Relaxed crystal structures

YIn2SbO7 (Cmcm), relaxed in r2SCAN:
{"group": "Cmcm", "cell": {"a": 7.188, "b": 10.287, "c": 7.419}, "sites": [["Y", "4a", 0, 0, 0], ["In", "8g", 0.2388, 0.2623, 0.25], ["Sb", "4b", 0, 0.5, 0], ["O", "4c", 0, 0.1455, 0.25], ["O", "4c", 0, 0.4347, 0.25], ["O", "4c", 0, 0.8639, 0.25], ["O", "16h", 0.2029, 0.3737, 0.5285]]}

YSc2SbO7 (Cmcm), relaxed in r2SCAN:
{"group": "Cmcm", "cell": {"a": 7.156, "b": 10.09, "c": 7.262}, "sites": [["Y", "4a", 0, 0, 0], ["Sc", "8g", 0.2338, 0.2619, 0.25], ["Sb", "4b", 0, 0.5, 0], ["O", "4c", 0, 0.1483, 0.25], ["O", "4c", 0, 0.4227, 0.25], ["O", "4c", 0, 0.8599, 0.25], ["O", "16h", 0.2017, 0.3717, 0.5351]]}

YAlHf2O7 (Cmcm), relaxed in r2SCAN:
{"group": "Cmcm", "cell": {"a": 7.155, "b": 9.902, "c": 6.935}, "sites": [["Y", "4a", 0, 0, 0], ["Hf", "8g", 0.2265, 0.2724, 0.25], ["Al", "4b", 0, 0.5, 0], ["O", "4c", 0, 0.1482, 0.25], ["O", "4c", 0, 0.4239, 0.25], ["O", "4c", 0, 0.8562, 0.25], ["O", "16h", 0.201, 0.3716, 0.5341]]}

CaSc2TeO7 (Cmcm), relaxed in r2SCAN:
{"group": "Cmcm", "cell": {"a": 7.163, "b": 10.085, "c": 7.323}, "sites": [["Ca", "4a", 0, 0, 0], ["Sc", "8g", 0.2397, 0.2619, 0.25], ["Te", "4b", 0, 0.5, 0], ["O", "4c", 0, 0.1615, 0.25], ["O", "4c", 0, 0.4359, 0.25], ["O", "4c", 0, 0.8512, 0.25], ["O", "16h", 0.1905, 0.3722, 0.532]]}

LuSc2SbO7 (Cmcm), relaxed in r2SCAN:
{"group": "Cmcm", "cell": {"a": 7.12, "b": 10.053, "c": 7.222}, "sites": [["Lu", "4a", 0, 0, 0], ["Sc", "8g", 0.2334, 0.2626, 0.25], ["Sb", "4b", 0, 0.5, 0], ["O", "4c", 0, 0.1463, 0.25], ["O", "4c", 0, 0.4216, 0.25], ["O", "4c", 0, 0.8628, 0.25], ["O", "16h", 0.2033, 0.3722, 0.535]]}

CaHf2GeO7 (Cmcm), relaxed in r2SCAN:
{"group": "Cmcm", "cell": {"a": 7.215, "b": 9.913, "c": 6.967}, "sites": [["Ca", "4a", 0, 0, 0], ["Hf", "8g", 0.232, 0.2704, 0.25], ["Ge", "4b", 0, 0.5, 0], ["O", "4c", 0, 0.1566, 0.25], ["O", "4c", 0, 0.4307, 0.25], ["O", "4c", 0, 0.8499, 0.25], ["O", "16h", 0.1898, 0.3698, 0.5327]]}

CaHf2SiO7 (Cmcm), relaxed in HSEsol:
{"group": "Cmcm", "cell": {"a": 7.098, "b": 9.629, "c": 6.801}, "sites": [["Ca", "4a", 0, 0, 0], ["Hf", "8g", 0.231, 0.2734, 0.25], ["Si", "4b", 0, 0.5, 0], ["O", "4c", 0, 0.1552, 0.25], ["O", "4c", 0, 0.4418, 0.25], ["O", "4c", 0, 0.8512, 0.25], ["O", "16h", 0.1812, 0.3726, 0.5314]]}

CaHf2GeO7 (Cmcm), relaxed in HSEsol:
{"group": "Cmcm", "cell": {"a": 7.162, "b": 9.833, "c": 6.916}, "sites": [["Ca", "4a", 0, 0, 0], ["Hf", "8g", 0.2317, 0.2707, 0.25], ["Ge", "4b", 0, 0.5, 0], ["O", "4c", 0, 0.156, 0.25], ["O", "4c", 0, 0.4305, 0.25], ["O", "4c", 0, 0.8501, 0.25], ["O", "16h", 0.1897, 0.3698, 0.5323]]}

CaSn2GeO7 (Cmcm), relaxed in HSEsol:
{"group": "Cmcm", "cell": {"a": 7.115, "b": 9.987, "c": 6.837}, "sites": [["Ca", "4a", 0, 0, 0], ["Sn", "8g", 0.2393, 0.2653, 0.25], ["Ge", "4b", 0, 0.5, 0], ["O", "4c", 0, 0.1639, 0.25], ["O", "4c", 0, 0.4456, 0.25], ["O", "4c", 0, 0.8492, 0.25], ["O", "16h", 0.1939, 0.3699, 0.5243]]}

CaHf2SiO7 (Cmcm), relaxed in r2SCAN:
{"group": "Cmcm", "cell": {"a": 7.149, "b": 9.706, "c": 6.846}, "sites": [["Ca", "4a", 0, 0, 0], ["Hf", "8g", 0.2313, 0.273, 0.25], ["Si", "4b", 0, 0.5, 0], ["O", "4c", 0, 0.1559, 0.25], ["O", "4c", 0, 0.4424, 0.25], ["O", "4c", 0, 0.8509, 0.25], ["O", "16h", 0.1812, 0.3727, 0.5316]]}
